Relaxed surfaces of Sc16O15 (R-3m)

Miller indices refer to the conventional cell with roughly a = 6.3 Å, c = 31.1 Å. A slab's termination, or an adsorbate's site, needn't be the most stable one. Unless it was free, the lattice is the bulk crystal's, which may come from another functional.

A (10-14) slab (30 O and 32 Sc atoms), relaxed in RPBE with the first 31 atoms held:
62
Lattice="6.3916 0 0 0 12.7751 0 0 0 21.7175" pbc="T T F"
O 0 6.411 6.115
O 0 12.746 6.138
O 3.196 12.735 6.141
O 0 3.193 6.185
O 3.196 6.414 6.179
O 0 9.587 6.186
O 3.196 9.589 6.191
Sc 1.575 1.554 6.274
Sc 4.817 1.554 6.274
Sc 1.561 4.827 6.27
Sc 4.831 4.827 6.27
Sc 1.588 7.972 6.298
Sc 4.804 7.972 6.298
Sc 1.604 11.195 6.302
Sc 4.788 11.195 6.302
Sc 0 6.394 8.447
Sc 0 0.008 8.465
Sc 3.196 0.026 8.454
O 1.577 1.587 8.494
O 4.815 1.587 8.494
Sc 0 3.201 8.466
Sc 3.196 3.183 8.499
O 1.598 4.789 8.473
O 4.794 4.789 8.473
Sc 3.196 6.376 8.48
O 1.619 7.991 8.452
O 4.772 7.991 8.452
Sc 0 9.552 8.493
Sc 3.196 9.569 8.482
O 1.598 11.176 8.473
O 4.794 11.176 8.473
O 0 0.002 10.696
O 0 3.15 10.706
O 3.196 3.179 10.75
O 3.196 6.388 10.711
O 0 9.621 10.717
O 3.196 9.593 10.746
O 3.196 12.768 10.71
Sc 1.592 1.583 10.791
Sc 4.8 1.583 10.791
Sc 1.605 4.779 10.762
Sc 4.787 4.779 10.762
Sc 1.595 7.993 10.756
Sc 4.797 7.993 10.756
Sc 1.585 11.187 10.8
Sc 4.806 11.187 10.8
Sc 0 3.229 12.891
Sc 3.196 3.2 12.927
Sc 0 6.386 12.939
Sc 3.196 6.384 12.88
Sc 0 9.551 12.902
Sc 3.196 9.58 12.929
Sc 0 12.766 12.916
Sc 3.196 12.768 12.917
O 1.597 1.605 13.083
O 4.795 1.605 13.083
O 1.618 4.774 13.109
O 4.773 4.774 13.109
O 1.622 7.997 13.098
O 4.769 7.997 13.098
O 1.604 11.169 13.092
O 4.788 11.169 13.092

A (10-14) slab with N added as an adsorbate (1 N, 30 O and 32 Sc atoms), relaxed in RPBE with the first 31 atoms held:
63
Lattice="6.3916 0 0 0 12.7751 0 0 0 21.7175" pbc="T T F"
O 1.614 4.785 6.126
O 4.778 4.785 6.126
O 1.613 7.992 6.145
O 4.779 7.992 6.145
O 1.589 1.594 6.198
O 4.803 1.594 6.198
O 1.595 11.185 6.182
O 4.796 11.185 6.182
Sc 0 3.239 6.328
Sc 3.196 3.207 6.295
Sc 0 6.385 6.286
Sc 3.196 6.387 6.335
Sc 0 9.552 6.317
Sc 3.196 9.58 6.307
Sc 0 12.77 6.294
Sc 3.196 12.764 6.293
O 0 0 8.485
O 3.196 0 8.485
Sc 1.599 1.608 8.493
Sc 4.793 1.608 8.493
O 0 3.164 8.495
O 3.196 3.174 8.471
Sc 1.612 4.768 8.479
Sc 4.779 4.768 8.479
O 3.196 6.388 8.485
Sc 1.612 8.007 8.491
Sc 4.779 8.007 8.491
O 0 9.611 8.476
O 3.196 9.601 8.499
Sc 1.599 11.167 8.478
Sc 4.793 11.167 8.478
Sc 3.196 0.019 10.746
Sc 0 3.221 10.723
Sc 3.196 6.371 10.71
Sc 0 9.531 10.738
Sc 3.196 9.59 10.745
Sc 0 12.752 10.744
O 1.561 1.596 10.767
O 4.83 1.596 10.767
Sc 3.196 3.174 10.768
O 1.604 4.786 10.781
O 4.788 4.786 10.781
Sc 0 6.418 10.81
O 1.653 7.982 10.766
O 4.739 7.982 10.766
O 1.596 11.177 10.77
O 4.795 11.177 10.77
Sc 1.657 1.629 12.942
Sc 4.734 1.629 12.942
Sc 1.633 4.752 12.939
Sc 4.758 4.752 12.939
Sc 1.559 7.981 12.927
Sc 4.832 7.981 12.927
Sc 1.592 11.176 12.944
Sc 4.799 11.176 12.944
O 0 3.188 13.013
O 3.196 6.396 13.005
O 3.196 9.586 13.021
O 0 12.753 13.024
N 3.196 3.192 13.059
O 0 6.389 13.135
O 0 9.592 13.069
O 3.196 12.754 13.058

A (10-14) slab (45 O and 48 Sc atoms), relaxed in r2SCAN+rVV10 with the first 31 atoms held:
93
Lattice="6.2796 0 0 0 12.5449 0 0 0 26.0365" pbc="T T F"
O 1.57 1.543 11.913
O 4.71 1.543 11.913
Sc 0 3.145 11.889
Sc 3.14 3.115 11.906
O 1.6 4.673 11.938
O 4.68 4.673 11.938
Sc 0 6.234 11.933
Sc 3.14 6.262 11.902
O 1.57 7.815 11.913
O 4.71 7.815 11.913
Sc 0 9.368 11.924
Sc 3.14 9.396 11.892
O 1.54 10.957 11.888
O 4.739 10.957 11.888
Sc 0 12.516 11.92
Sc 3.14 12.486 11.937
O 3.14 0.014 14.149
Sc 1.567 1.54 14.135
Sc 4.713 1.54 14.135
O 0 3.115 14.132
O 3.14 3.115 14.132
Sc 1.567 4.689 14.129
Sc 4.713 4.689 14.129
O 0 6.234 14.143
O 3.14 6.215 14.115
Sc 1.562 7.798 14.141
Sc 4.718 7.798 14.141
O 0 9.387 14.132
Sc 1.562 10.976 14.123
Sc 4.718 10.976 14.123
O 0 12.54 14.12
O 1.569 1.543 7.446
O 4.71 1.543 7.446
O 1.595 4.659 7.401
O 4.685 4.659 7.401
O 1.595 7.826 7.371
O 4.684 7.826 7.371
Sc 3.14 3.107 7.535
Sc 0 6.25 7.495
Sc 3.14 9.368 7.51
O 1.569 10.946 7.46
O 4.711 10.946 7.46
Sc 0 12.522 7.532
Sc 3.14 12.526 7.524
Sc 0 3.137 7.556
Sc 3.14 6.248 7.568
Sc 0 9.332 7.555
Sc 1.563 1.534 9.676
Sc 4.717 1.534 9.676
O 0 3.065 9.708
O 3.14 3.103 9.69
Sc 1.558 4.675 9.684
Sc 4.722 4.675 9.684
O 3.14 6.238 9.722
Sc 1.569 7.819 9.66
Sc 4.71 7.819 9.66
O 0 9.426 9.729
O 3.14 9.392 9.668
Sc 1.566 10.955 9.678
Sc 4.714 10.955 9.678
O 0 12.511 9.712
O 3.14 12.518 9.709
O 1.588 1.546 16.314
O 4.691 1.546 16.314
O 1.6 4.692 16.324
O 4.679 4.692 16.324
Sc 3.14 6.297 16.346
O 1.559 10.955 16.343
O 4.72 10.955 16.343
Sc 0 12.533 16.331
Sc 0 3.111 16.421
Sc 3.14 3.101 16.401
Sc 0 6.232 16.364
O 1.538 7.809 16.371
O 4.741 7.809 16.371
Sc 0 9.394 16.357
Sc 3.14 9.386 16.399
Sc 3.14 12.501 16.375
Sc 1.585 1.59 18.516
Sc 4.695 1.59 18.516
Sc 1.548 4.669 18.492
Sc 4.732 4.669 18.492
Sc 1.576 7.823 18.515
Sc 4.703 7.823 18.515
Sc 1.6 10.924 18.531
Sc 4.68 10.924 18.531
O 3.14 3.143 18.645
O 3.14 6.24 18.579
O 0 6.258 18.603
O 0 9.37 18.598
O 3.14 12.527 18.598
O 0 3.134 18.685
O 3.14 9.368 18.651

A (20-25) slab (75 O and 80 Sc atoms), relaxed in r2SCAN+rVV10 with the first 54 atoms held:
155
Lattice="6.2796 0 0 -3.1398 22.3905 0 0 0 27.0387" pbc="T T F"
O 1.54 1.963 11.531
O 4.739 1.963 11.531
O 3.14 13.137 11.484
O 0 13.15 11.516
Sc 0 3.527 11.811
Sc 3.14 3.494 11.836
Sc -1.562 14.683 11.824
Sc 1.562 14.683 11.824
O 1.57 5.047 12.129
O 4.71 5.047 12.129
O 0 16.242 12.129
Sc 0 6.601 12.423
Sc 3.14 6.567 12.448
Sc -1.562 17.802 12.435
Sc 1.562 17.802 12.435
O 1.6 8.132 12.728
O 4.68 8.132 12.728
O 0 19.335 12.743
O 3.14 19.348 12.775
Sc 0 9.62 13.079
Sc 3.14 9.653 13.068
Sc -1.567 20.846 13.063
Sc 1.567 20.846 13.063
O 0 0 13.373
O 3.14 0 13.373
O -1.57 11.195 13.373
O 1.57 11.195 13.373
Sc 1.573 1.544 13.682
Sc 4.707 1.544 13.682
Sc 0 12.737 13.678
Sc 3.14 12.77 13.667
O 0 3.043 13.971
O 3.14 3.056 14.002
O -1.54 14.259 14.018
O 1.54 14.259 14.018
Sc 1.578 4.589 14.31
Sc 4.702 4.589 14.31
Sc 0 15.823 14.298
Sc 3.14 15.79 14.323
O 3.14 6.148 14.616
O -1.57 17.343 14.616
O 1.57 17.343 14.616
Sc 1.578 7.707 14.922
Sc 4.702 7.707 14.922
Sc 0 18.897 14.909
Sc 3.14 18.863 14.934
O 3.14 9.24 15.229
O -1.6 20.428 15.214
O 1.6 20.428 15.214
O 0 9.253 15.261
Sc 1.573 10.752 15.55
Sc 4.707 10.752 15.55
Sc 0 21.916 15.565
Sc 3.14 21.949 15.554
Sc 3.14 4.674 7.405
Sc 0 4.566 7.587
O 1.561 6.117 7.641
O 4.718 6.117 7.64
Sc -1.574 15.738 7.561
Sc 1.574 15.738 7.561
O 0 17.263 7.729
O 3.14 17.274 7.688
Sc 0 7.503 8.185
Sc 3.14 7.505 8.227
Sc -1.579 18.69 8.209
Sc 1.579 18.689 8.209
O 1.563 9.057 8.33
O 4.717 9.057 8.331
O 0 20.226 8.32
O 3.14 20.246 8.346
Sc 0 10.514 8.814
Sc 3.14 10.506 8.815
Sc -1.553 21.699 8.812
Sc 1.554 21.699 8.812
O 3.14 0.841 8.974
O -1.57 12.04 9.038
O 1.57 12.04 9.038
O 0 0.813 9.058
Sc 1.563 2.361 9.235
Sc 4.717 2.36 9.235
Sc 0 13.568 9.24
Sc 3.14 13.581 9.235
O 0 3.897 9.681
O -1.558 15.096 9.67
O 1.558 15.096 9.67
Sc 1.579 5.478 9.88
Sc 4.7 5.479 9.88
Sc 0 16.663 9.925
Sc 3.14 16.678 9.89
O 0.001 7.049 10.296
O 3.14 7.061 10.34
O -1.543 18.24 10.297
O 1.543 18.24 10.297
Sc 1.577 8.59 10.555
Sc 4.703 8.589 10.555
Sc 3.14 19.747 10.567
Sc 0 19.8 10.558
O 0 10.109 10.933
O 3.14 10.113 10.934
O -1.59 21.308 10.93
O 1.59 21.308 10.93
Sc 0 0.453 11.199
Sc 3.14 0.465 11.167
Sc -1.573 11.638 11.203
Sc 1.573 11.637 11.203
O 1.561 1.088 15.822
O 4.718 1.088 15.822
O 0 12.279 15.821
O 3.14 12.277 15.827
Sc 3.14 2.619 16.182
Sc 0 2.656 16.171
Sc -1.569 13.809 16.189
Sc 1.568 13.808 16.189
O 0 15.319 16.438
O 1.601 4.16 16.485
O 4.679 4.16 16.486
O 3.139 15.344 16.499
Sc 0 5.677 16.783
Sc 3.14 5.736 16.759
Sc -1.558 16.86 16.76
Sc 1.558 16.86 16.759
O 1.558 7.268 17.132
O 4.721 7.268 17.132
O 3.14 18.419 17.142
Sc 0 8.84 17.521
Sc 3.14 8.833 17.457
Sc -1.569 20.043 17.5
Sc 1.57 20.043 17.5
O 1.563 10.343 17.727
O 4.717 10.343 17.727
O 3.14 21.566 17.711
O 0 21.571 17.769
Sc 1.581 0.701 17.936
Sc 4.698 0.701 17.936
Sc 0 11.886 17.944
Sc 3.14 11.868 17.956
O 0 2.168 18.391
O 3.14 2.173 18.421
O -1.569 13.345 18.414
O 1.569 13.345 18.414
Sc 0 14.857 18.55
Sc 1.565 3.691 18.558
Sc 4.715 3.691 18.558
Sc 3.14 14.843 18.588
O 3.14 5.188 18.916
O 0 5.175 18.973
O -1.604 16.34 18.972
O 1.604 16.34 18.971
Sc 1.563 6.746 19.234
Sc 4.717 6.746 19.234
Sc 3.14 17.94 19.205
O -1.531 19.113 19.333
O 1.531 19.113 19.332
O 0 7.988 19.399
Sc 0 17.82 19.385

A (20-25) slab (75 O and 80 Sc atoms), relaxed in r2SCAN+rVV10 with the first 58 atoms held:
155
Lattice="6.2796 0 0 -3.1398 22.3905 0 0 0 27.3443" pbc="T T F"
O 0 3.043 11.472
O 3.14 3.056 11.503
O -1.54 14.259 11.519
O 1.54 14.259 11.519
Sc 1.578 4.589 11.811
Sc 4.702 4.589 11.811
Sc 0 15.823 11.799
Sc 3.14 15.79 11.824
O 3.14 6.148 12.117
O -1.57 17.343 12.117
O 1.57 17.343 12.117
Sc 1.578 7.707 12.423
Sc 4.702 7.707 12.423
Sc 0 18.897 12.41
Sc 3.14 18.863 12.435
O 3.14 9.24 12.73
O -1.6 20.428 12.715
O 1.6 20.428 12.715
O 0 9.253 12.762
Sc 1.573 10.752 13.051
Sc 4.707 10.752 13.051
Sc 0 21.916 13.066
Sc 3.14 21.949 13.055
O 1.57 1.101 13.36
O 4.71 1.101 13.36
O 0 12.296 13.36
O 3.14 12.296 13.36
Sc 3.14 2.643 13.665
Sc 0 2.676 13.654
Sc -1.573 13.84 13.669
Sc 1.573 13.84 13.669
O 1.6 4.164 14.005
O 4.68 4.164 14.005
O 0 15.339 13.958
O 3.14 15.352 13.99
Sc 0 5.695 14.31
Sc 3.14 5.729 14.285
Sc -1.578 16.885 14.297
Sc 1.578 16.885 14.297
O 1.57 7.249 14.603
O 4.71 7.249 14.603
O 3.14 18.444 14.603
Sc 0 8.769 14.922
Sc 3.14 8.802 14.897
Sc -1.578 20.003 14.909
Sc 1.578 20.003 14.909
O 1.54 10.333 15.201
O 4.739 10.333 15.201
O 0 21.549 15.248
O 3.14 21.536 15.217
Sc 1.567 0.657 15.537
Sc 4.713 0.657 15.537
Sc 0 11.855 15.541
Sc 3.14 11.822 15.552
O 0 2.201 15.846
O 3.14 2.201 15.846
O -1.57 13.397 15.846
O 1.57 13.397 15.846
Sc 1.566 5.648 7.539
Sc 4.713 5.648 7.539
O 0 7.183 7.673
O 3.14 7.173 7.707
O -1.568 18.585 7.965
O 1.568 18.585 7.965
Sc 1.562 8.588 8.154
Sc 4.718 8.588 8.154
Sc 0 19.809 8.156
Sc 3.14 19.794 8.166
O -1.571 21.373 8.334
O 1.571 21.373 8.334
O 0 10.128 8.43
O 3.14 10.123 8.423
Sc 0 0.451 8.814
Sc 3.14 0.451 8.82
Sc -1.579 11.653 8.777
Sc 1.579 11.653 8.777
O 0 13.144 8.891
O 3.14 13.16 8.885
O 1.57 1.964 9.025
O 4.709 1.964 9.025
Sc 0 3.495 9.222
Sc 3.14 3.48 9.225
Sc -1.547 14.594 9.369
Sc 1.547 14.594 9.369
O 0 16.167 9.619
O 1.583 5.01 9.656
O 4.697 5.01 9.656
Sc -1.529 17.713 9.848
Sc 1.529 17.713 9.848
Sc 0 6.591 9.876
Sc 3.14 6.578 9.908
O 0 19.328 10.222
O 3.14 19.315 10.237
O 1.596 8.16 10.255
O 4.683 8.16 10.255
Sc 0 9.628 10.589
Sc 3.14 9.676 10.587
Sc -1.571 20.899 10.572
Sc 1.571 20.899 10.572
O 0 0.022 10.919
O 3.14 0.031 10.928
O -1.557 11.174 10.896
O 1.557 11.174 10.896
Sc 0 12.739 11.13
Sc 3.14 12.755 11.124
Sc 1.564 1.543 11.19
Sc 4.716 1.543 11.19
Sc 3.14 14.928 16.139
Sc 0 14.962 16.119
Sc 1.577 3.726 16.167
Sc 4.703 3.726 16.167
O 3.14 5.227 16.414
O 0 5.246 16.481
O -1.598 16.441 16.474
O 1.598 16.441 16.474
Sc 1.573 6.771 16.78
Sc 4.707 6.771 16.78
Sc 0 17.975 16.786
Sc 3.14 18.03 16.765
O 0 8.325 17.039
O -1.555 19.582 17.109
O 1.555 19.582 17.109
Sc 1.571 9.899 17.439
Sc 4.709 9.899 17.439
Sc 3.14 21.149 17.443
Sc 0 21.159 17.512
O 1.577 0.271 17.726
O 4.703 0.271 17.726
O 0 11.462 17.677
O 3.14 11.503 17.684
Sc 0 1.782 17.959
Sc 3.14 1.808 17.952
Sc -1.571 12.978 18.142
Sc 1.571 12.978 18.142
O 0 14.518 18.281
O 3.14 14.513 18.311
O 1.568 3.286 18.379
O 4.712 3.286 18.379
Sc 3.14 4.861 18.549
Sc -1.567 16.041 18.547
Sc 1.567 16.041 18.547
Sc 0 4.824 18.589
O 1.545 6.289 19.016
O 4.735 6.289 19.016
O 0 17.482 19.009
O 3.14 17.497 18.965
Sc 0 7.859 19.142
Sc 3.14 7.825 19.211
Sc -1.563 19.061 19.205
Sc 1.563 19.061 19.205
O 0 20.308 19.379
O 1.551 9.275 19.658
O 4.729 9.275 19.658
Sc 0 10.815 19.799
Sc 3.14 10.764 19.769

A (10-17) slab (45 O and 48 Sc atoms), relaxed in r2SCAN+rVV10 with the first 34 atoms held:
93
Lattice="6.2796 0 0 -3.1398 16.3039 0 0 0 25.1439" pbc="T T F"
O 1.57 5.722 10.865
O 4.71 5.722 10.865
O 0 13.874 10.865
Sc 0 4.211 11.299
Sc 3.14 4.187 11.324
Sc -1.562 12.348 11.306
Sc 1.562 12.348 11.306
O 1.54 2.703 11.693
O 4.739 2.703 11.693
O 0 10.844 11.734
O 3.14 10.818 11.712
Sc 3.14 1.202 12.122
Sc -1.567 9.353 12.141
Sc 1.567 9.353 12.141
Sc 0 1.184 12.159
O 0 7.839 12.572
O 3.14 7.839 12.572
O -1.57 15.99 12.572
O 1.57 15.99 12.572
Sc 1.567 6.324 13.003
Sc 4.713 6.324 13.003
Sc 0 14.493 12.984
Sc 3.14 14.475 13.022
O 0 4.833 13.41
O 3.14 4.859 13.432
O -1.54 12.974 13.451
O 1.54 12.974 13.451
Sc 1.562 3.329 13.838
Sc 4.718 3.329 13.838
Sc 0 11.466 13.845
Sc 3.14 11.49 13.82
O 0 1.803 14.279
O -1.57 9.955 14.279
O 1.57 9.955 14.279
O 3.14 9.32 7.676
Sc 1.567 8.072 7.94
Sc 4.712 8.072 7.94
Sc 3.14 16.109 8.004
Sc 0 16.153 7.958
O 0 6.52 8.17
O 3.14 6.511 8.206
O -1.552 14.629 8.172
O 1.552 14.629 8.172
Sc 1.557 5.164 8.806
Sc 4.722 5.164 8.806
Sc 0 13.277 8.814
Sc 3.14 13.265 8.755
O -1.563 11.755 9.149
O 1.563 11.755 9.149
O 0 3.639 9.165
O 3.14 3.651 9.202
Sc 3.14 10.306 9.444
Sc 1.572 2.131 9.469
Sc 4.707 2.131 9.469
Sc 0 10.292 9.524
O 3.14 0.663 10.021
O -1.608 8.795 10.035
O 1.608 8.795 10.035
O 0 0.693 10.052
Sc 0 7.236 10.351
Sc 3.14 7.205 10.386
Sc -1.56 15.412 10.367
Sc 1.56 15.412 10.367
Sc 1.588 0.323 14.716
Sc 4.692 0.323 14.716
Sc 0 8.427 14.822
Sc 3.14 8.433 14.808
O 1.574 6.864 15.083
O 4.706 6.864 15.083
O 0 15.005 15.134
O 3.14 15.079 15.175
Sc 0 5.379 15.675
Sc 3.14 5.377 15.676
Sc -1.571 13.536 15.668
Sc 1.571 13.536 15.668
O 1.568 3.901 16.004
O 4.712 3.901 16.004
O 0 12.045 15.98
O 3.14 12.047 15.968
Sc 0 2.4 16.316
Sc -1.57 10.521 16.335
Sc 1.57 10.521 16.335
Sc 3.14 2.391 16.392
O 1.532 0.986 16.955
O 4.748 0.986 16.955
O 0 9.196 16.987
O 3.14 9.191 16.98
Sc 0 15.771 17.143
Sc 1.572 7.676 17.184
Sc 4.708 7.676 17.184
Sc 3.14 15.724 17.211
O -1.561 14.507 17.468
O 1.561 14.507 17.468

A (11-29) slab (75 O and 80 Sc atoms), relaxed in r2SCAN+rVV10 with the first 62 atoms held:
155
Lattice="10.8766 0 0 -1.8128 13.9112 0 0 0 26.1918" pbc="T T F"
O 3.626 3.281 10.916
O 9.064 3.281 10.916
O 2.719 10.237 10.916
O 8.157 10.237 10.916
Sc 4.534 1.269 11.202
Sc 9.972 1.273 11.198
Sc 3.616 8.216 11.189
Sc 9.064 8.246 11.217
O 4.515 6.193 11.502
O 9.953 6.233 11.459
O 3.626 13.198 11.507
O 9.03 13.197 11.506
Sc 5.442 4.228 11.787
Sc 0 4.253 11.81
Sc -0.911 11.189 11.803
Sc 4.527 11.2 11.791
O 0.906 2.218 12.071
O 6.345 2.218 12.071
O 0 9.174 12.071
Sc 1.813 0.183 12.332
Sc 0.911 7.158 12.339
Sc 7.248 0.208 12.355
Sc 6.349 7.147 12.351
O 7.251 5.15 12.635
O 1.847 5.15 12.636
O 6.362 12.154 12.64
O 0.924 12.114 12.684
Sc 2.718 3.163 12.944
Sc 8.156 3.167 12.94
Sc 1.813 10.102 12.925
Sc 7.26 10.132 12.953
O 3.626 1.155 13.226
O 9.064 1.155 13.226
O 2.719 8.111 13.226
O 8.157 8.111 13.226
Sc 3.626 6.12 13.528
Sc 9.055 6.09 13.5
Sc 2.721 13.058 13.508
Sc 8.159 13.055 13.512
O 4.515 4.107 13.769
O 9.953 4.067 13.813
O 3.591 11.071 13.817
O 9.064 11.072 13.817
Sc 0.003 2.102 14.098
Sc 5.438 2.127 14.121
Sc -0.911 9.074 14.102
Sc 4.527 9.063 14.114
O 0.906 0.092 14.382
O 6.345 0.092 14.382
O 5.438 7.048 14.382
Sc 6.349 5.032 14.649
Sc 5.438 11.968 14.642
Sc 0.911 5.021 14.661
Sc -0.003 11.993 14.666
O 1.813 3.024 14.946
O 7.285 3.024 14.946
O 0.924 10.028 14.95
O 6.362 9.988 14.994
Sc 7.251 7.976 15.236
Sc 2.718 1.041 15.251
Sc 8.156 1.037 15.255
Sc 1.822 8.006 15.263
O 6.647 6.279 7.645
Sc 1.171 11.362 7.624
Sc 1.86 4.364 7.702
Sc 7.293 4.358 7.703
O 1.195 6.275 7.651
O 0.331 13.192 7.669
Sc 6.499 11.309 7.791
O 8.303 2.511 8.14
O 2.031 9.446 8.089
O 7.429 9.439 8.082
O 2.861 2.503 8.152
Sc 3.581 0.514 8.315
Sc 9.033 0.511 8.332
Sc 2.671 7.467 8.306
Sc 8.114 7.463 8.318
O 8.158 12.356 8.639
O 3.61 5.375 8.728
O 9.061 5.357 8.717
O 2.717 12.34 8.695
Sc 4.601 3.388 8.877
Sc 10.038 3.375 8.873
Sc 9.108 10.345 8.939
Sc 3.717 10.325 8.953
O -0.05 1.342 9.232
O 5.374 1.344 9.218
O -0.963 8.274 9.217
O 4.482 8.269 9.161
Sc 0.001 6.34 9.337
Sc 5.449 6.346 9.315
Sc -0.901 13.274 9.324
Sc 4.528 13.275 9.373
O 0.942 4.365 9.765
O 6.383 4.375 9.76
O 5.474 11.33 9.768
Sc 1.774 2.304 10.025
Sc 7.201 2.306 10
Sc 0.87 9.325 9.965
Sc 6.337 9.28 9.988
O 2.745 0.337 10.269
O 8.174 0.33 10.316
O 1.806 7.287 10.252
O 7.275 7.255 10.262
Sc 8.156 5.271 10.648
Sc 7.243 12.219 10.61
Sc 2.71 5.276 10.655
Sc 1.827 12.236 10.68
O 2.725 5.983 15.544
O 8.151 6 15.549
O 1.802 12.945 15.558
O 7.243 12.946 15.55
Sc 3.648 3.983 15.834
Sc 9.063 4 15.838
Sc 2.741 10.933 15.825
Sc 8.174 10.927 15.831
O 4.514 1.956 16.14
O 9.958 1.977 16.138
O 3.624 8.945 16.166
O 9.039 8.948 16.159
Sc 5.475 0.007 16.461
Sc 4.544 6.941 16.473
Sc -0.899 6.95 16.486
Sc -1.777 13.903 16.476
O -0.055 4.899 16.688
O -0.946 11.867 16.662
O 4.487 11.88 16.662
Sc 6.352 2.943 17.07
Sc 0.915 2.965 17.095
Sc 0.007 9.909 17.112
Sc 5.46 9.907 17.083
O 7.295 0.948 17.219
O 1.849 0.96 17.219
O 6.394 7.931 17.217
O 0.94 7.953 17.267
Sc 7.167 5.849 17.538
Sc 1.721 5.895 17.496
Sc 0.833 12.814 17.567
Sc 6.273 12.809 17.56
O 2.7 3.859 17.814
O 8.164 3.856 17.793
O 1.841 10.826 17.768
O 7.272 10.836 17.773
Sc 3.633 1.799 18.11
Sc 9.073 1.794 18.119
Sc 8.166 8.745 18.13
Sc 2.723 8.755 18.136
O 2.56 13.721 18.33
O 7.99 13.717 18.335
O 3.412 6.783 18.375
O 8.868 6.762 18.369
Sc 9.792 4.904 18.673
Sc 3.466 11.876 18.692
Sc 8.913 11.867 18.695
Sc 4.202 4.928 18.823

A (02-27) slab (75 O and 80 Sc atoms), relaxed in r2SCAN+rVV10 with the first 62 atoms held:
155
Lattice="6.2796 0 0 3.1398 24.0874 0 0 0 26.1663" pbc="T T F"
Sc 1.562 5.932 10.932
Sc 4.718 5.932 10.932
Sc 6.28 17.944 10.906
Sc 3.14 17.983 10.92
O 3.14 1.203 11.194
O 6.28 1.222 11.166
O 4.739 13.239 11.209
O 7.82 13.239 11.209
Sc 3.14 8.533 11.472
Sc 6.28 8.561 11.493
Sc 4.707 20.607 11.489
Sc 7.852 20.607 11.489
O 1.57 3.873 11.783
O 4.71 3.873 11.783
O 6.28 15.917 11.783
Sc 1.573 11.227 12.077
Sc 4.707 11.227 12.077
Sc 3.14 23.3 12.093
Sc 6.28 23.273 12.072
O 3.14 6.524 12.4
O 6.28 6.543 12.371
O 4.739 18.595 12.356
O 7.82 18.595 12.356
Sc 1.578 1.814 12.634
Sc 4.702 1.814 12.634
Sc 3.14 13.85 12.645
Sc 6.28 13.89 12.659
O 1.57 9.179 12.938
O 4.71 9.179 12.938
O 3.14 21.222 12.938
O 6.28 21.222 12.938
Sc 3.14 4.468 13.217
Sc 6.28 4.507 13.231
Sc 4.718 16.544 13.243
Sc 7.842 16.544 13.243
O 3.14 11.815 13.505
O 6.28 11.833 13.477
O 4.739 23.85 13.521
O 7.82 23.85 13.521
Sc 1.567 7.131 13.8
Sc 4.713 7.131 13.8
Sc 3.14 19.145 13.783
Sc 6.28 19.172 13.804
O 3.14 2.441 14.094
O 4.71 14.484 14.094
O 7.85 14.484 14.094
Sc 3.14 9.797 14.384
Sc 6.28 9.824 14.405
Sc 4.707 21.838 14.388
Sc 7.852 21.838 14.388
O 1.6 5.119 14.667
O 4.68 5.119 14.667
O 3.14 17.135 14.711
O 6.28 17.154 14.682
Sc 4.702 12.425 14.945
Sc 7.858 12.425 14.945
Sc 3.14 0.414 14.97
Sc 6.28 0.374 14.957
O 3.14 7.746 15.249
O 6.28 7.746 15.249
O 4.71 19.79 15.249
O 7.85 19.79 15.249
Sc 3.14 1.923 7.486
Sc 6.28 1.918 7.468
Sc 4.701 13.964 7.476
Sc 7.858 13.964 7.476
Sc 1.509 4.568 7.924
Sc 4.771 4.568 7.924
O 3.14 9.287 8.013
O 6.28 9.273 8.011
Sc 6.28 16.626 7.968
Sc 3.14 16.651 7.993
O 4.711 21.314 8.011
O 7.848 21.314 8.011
O 6.28 0.044 8.506
O 3.14 0.056 8.498
Sc 3.14 7.337 8.545
Sc 6.28 7.307 8.538
O 4.706 12.104 8.513
O 7.853 12.104 8.513
Sc 4.705 19.349 8.506
Sc 7.855 19.349 8.506
Sc 1.567 10.059 8.938
Sc 4.713 10.059 8.938
O 3.14 14.616 8.944
Sc 3.14 22.095 8.94
Sc 6.28 22.104 8.923
O 1.556 2.555 8.973
O 4.724 2.555 8.973
O 6.28 14.611 8.954
O 6.28 5.289 9.523
O 4.727 17.348 9.509
O 7.832 17.348 9.509
Sc 1.567 0.611 9.804
Sc 4.713 0.611 9.804
Sc 3.14 12.681 9.815
Sc 6.28 12.666 9.8
O 1.55 8.034 10.055
O 4.73 8.034 10.055
O 6.28 20.022 10.066
O 3.14 20.052 10.052
Sc 3.14 3.257 10.326
Sc 6.28 3.287 10.301
Sc 4.716 15.306 10.299
Sc 7.843 15.306 10.299
O 3.14 10.584 10.57
O 6.28 10.588 10.57
O 4.713 22.621 10.561
O 7.847 22.621 10.561
Sc 1.579 3.048 15.563
Sc 4.7 3.048 15.563
Sc 3.14 15.077 15.571
Sc 6.28 15.083 15.569
O 1.613 10.348 15.874
O 4.666 10.348 15.874
O 3.14 22.415 15.857
O 6.28 22.416 15.854
Sc 3.14 5.669 16.071
Sc 6.28 5.657 16.056
Sc 4.704 17.734 16.071
Sc 7.855 17.734 16.071
O 1.564 0.978 16.397
O 4.715 0.978 16.397
O 3.14 13.022 16.368
O 3.14 3.736 16.93
O 6.28 3.712 16.938
Sc 1.574 8.275 16.895
Sc 4.705 8.275 16.895
O 4.695 15.805 16.919
O 7.864 15.805 16.919
Sc 3.14 20.335 16.896
Sc 6.28 20.335 16.906
O 1.564 6.241 17.355
O 4.716 6.241 17.355
O 3.14 18.313 17.366
O 6.28 18.303 17.365
Sc 3.14 11.023 17.493
Sc 6.28 11.015 17.467
Sc 4.692 23.08 17.463
Sc 7.867 23.08 17.463
O 6.28 9.017 17.826
O 4.712 21.089 17.837
O 7.847 21.089 17.837
Sc 3.14 1.759 17.891
O 3.14 9.03 17.852
Sc 6.28 1.719 17.979
Sc 4.663 13.819 17.971
Sc 7.897 13.819 17.971
Sc 1.563 4.384 18.397
Sc 4.716 4.384 18.397
O 1.561 11.841 18.372
O 4.718 11.841 18.372
Sc 3.14 16.446 18.415
Sc 6.28 16.455 18.41
O 3.14 23.844 18.446
